Relaxed structures: P63/mmc WSe2(0001) on Fd-3m Ge(100)

5 cells of WSe2(0001) on 3 of Ge(100), with [1-100] along [001]; the film is strained by +2.9% and −1.0% in the plane and −0.1% along its normal. The learned potential PET-MAD placed the film on the substrate, for up to three pairs of terminations. DFT then relaxed up to 6 Å on each side of the interface, with the rest of the substrate held and the rest of the film rigid, and the same atoms of each slab alone.

The interface (48 Ge, 6 H, 40 Se and 20 W atoms), relaxed in r2SCAN+rVV10:
114
Lattice="4.0008 4.0008 0 -8.0016 4.0008 0 0 0 61.44" pbc="T T F"
H -2.807 2.016 6.878
H -1.188 2.007 6.883
H 1.194 2.016 6.878
H -5.189 6.008 6.883
H -2.807 6.016 6.878
H -1.188 6.008 6.883
Ge -3.996 2.009 7.823
Ge 0.005 2.009 7.823
Ge -3.996 6.01 7.823
Ge 0.003 0.008 9.2
Ge -3.997 4.009 9.2
Ge 0.003 4.009 9.2
Ge -5.998 4.005 10.609
Ge -1.997 4.005 10.609
Ge 2.004 4.005 10.609
Ge -2 2.005 12.03
Ge 2.001 2.005 12.03
Ge -2 6.005 12.03
Ge -4.001 2 13.447
Ge 0 2 13.447
Ge -4.001 6.001 13.447
Ge 0 0 14.861
Ge -4.001 4.001 14.861
Ge 0 4.001 14.861
Ge -6.001 4.001 16.276
Ge -2 4.001 16.276
Ge 2 4.001 16.276
Ge -2 2 17.69
Ge 2 2 17.69
Ge -2 6.001 17.69
Ge -4.001 2 19.105
Ge 0 2 19.105
Ge -4.001 6.001 19.105
Ge 0 0 20.519
Ge -4.001 4.001 20.519
Ge 0 4.001 20.519
Ge -6.001 4.001 21.934
Ge -2 4.001 21.934
Ge 2 4.001 21.934
Ge -2 2 23.348
Ge 2 2 23.348
Ge -2 6.001 23.348
Ge -4.004 2.032 24.731
Ge 0.005 2 24.781
Ge -4.009 5.952 24.761
Ge 0.019 4.065 26.15
Ge -3.996 3.963 26.22
Ge -3.967 7.952 26.159
Ge 1.996 3.93 27.583
Ge -1.965 4.068 27.634
Ge -5.998 3.951 27.655
Ge -1.086 1.98 28.539
Ge -2.879 5.991 28.901
Ge 1.497 1.967 29.044
Se -0.234 0.179 31.604
Se -2.625 2.569 31.6
Se 0.565 3.381 31.625
Se -5.041 4.98 31.606
Se -1.835 5.786 31.608
W 1.115 1.521 33.27
W -4.48 3.13 33.269
W -1.295 3.914 33.269
W 1.908 4.724 33.271
W -3.703 6.319 33.261
Se -0.234 0.172 34.919
Se -2.634 2.576 34.924
Se 0.562 3.377 34.925
Se -5.034 4.976 34.926
Se -1.839 5.782 34.907
Se -0.817 1.977 38.244
Se 2.384 2.777 38.244
Se -6.418 3.578 38.244
Se -3.217 4.378 38.244
Se -0.017 5.178 38.244
W 1.041 1.435 39.9
W -4.56 3.035 39.9
W -1.359 3.835 39.9
W 1.842 4.635 39.9
W -3.76 6.236 39.9
Se -0.818 1.978 41.557
Se 2.383 2.778 41.557
Se -6.419 3.578 41.557
Se -3.218 4.378 41.557
Se -0.018 5.178 41.557
Se 1.045 1.434 44.779
Se -4.556 3.035 44.779
Se -1.355 3.835 44.779
Se 1.845 4.635 44.779
Se -3.756 6.235 44.779
W -0.813 1.978 46.434
W 2.388 2.778 46.434
W -6.414 3.578 46.434
W -3.213 4.378 46.434
W -0.013 5.178 46.434
Se 1.046 1.434 48.089
Se -4.555 3.034 48.089
Se -1.354 3.835 48.089
Se 1.847 4.635 48.089
Se -3.755 6.235 48.089
Se -0.805 1.994 51.413
Se 2.395 2.794 51.413
Se -6.407 3.594 51.413
Se -3.206 4.394 51.413
Se -0.005 5.194 51.413
W 1.051 1.45 53.064
W -4.55 3.05 53.064
W -1.349 3.85 53.064
W 1.851 4.651 53.064
W -3.75 6.251 53.064
Se -0.805 1.993 54.717
Se 2.396 2.793 54.717
Se -6.406 3.593 54.717
Se -3.205 4.393 54.717
Se -0.005 5.194 54.717

The strained slab of P63/mmc WSe2(0001) alone (40 Se and 20 W atoms), relaxed in r2SCAN+rVV10:
60
Lattice="4.0008 4.0008 0 -8.0016 4.0008 0 0 0 36" pbc="T T F"
Se -0.229 0.168 6.466
Se -2.629 2.568 6.466
Se 0.571 3.368 6.466
Se -5.03 4.968 6.466
Se -1.829 5.769 6.466
W 1.116 1.512 8.12
W -4.486 3.112 8.119
W -1.285 3.912 8.119
W 1.916 4.712 8.119
W -3.686 6.313 8.119
Se -0.229 0.168 9.771
Se -2.629 2.568 9.771
Se 0.572 3.369 9.771
Se -5.029 4.969 9.771
Se -1.829 5.769 9.771
Se -0.766 2.02 13.018
Se 2.434 2.82 13.018
Se -6.367 3.62 13.018
Se -3.167 4.42 13.018
Se 0.034 5.22 13.018
W 1.092 1.477 14.675
W -4.509 3.077 14.675
W -1.308 3.877 14.675
W 1.892 4.678 14.675
W -3.709 6.278 14.675
Se -0.767 2.02 16.331
Se 2.433 2.82 16.331
Se -6.368 3.62 16.331
Se -3.168 4.42 16.331
Se 0.033 5.221 16.331
Se 1.096 1.477 19.553
Se -4.505 3.077 19.553
Se -1.305 3.877 19.553
Se 1.896 4.677 19.553
Se -3.705 6.278 19.553
W -0.762 2.02 21.208
W 2.438 2.82 21.208
W -6.363 3.62 21.208
W -3.163 4.42 21.208
W 0.038 5.221 21.208
Se 1.097 1.476 22.863
Se -4.504 3.077 22.863
Se -1.303 3.877 22.863
Se 1.897 4.677 22.863
Se -3.704 6.277 22.863
Se -0.755 2.036 26.188
Se 2.446 2.836 26.188
Se -6.356 3.636 26.188
Se -3.155 4.436 26.188
Se 0.045 5.237 26.188
W 1.102 1.492 27.838
W -4.499 3.093 27.838
W -1.299 3.893 27.838
W 1.902 4.693 27.838
W -3.699 6.293 27.838
Se -0.754 2.035 29.491
Se 2.446 2.835 29.491
Se -6.356 3.636 29.491
Se -3.155 4.436 29.491
Se 0.046 5.236 29.491
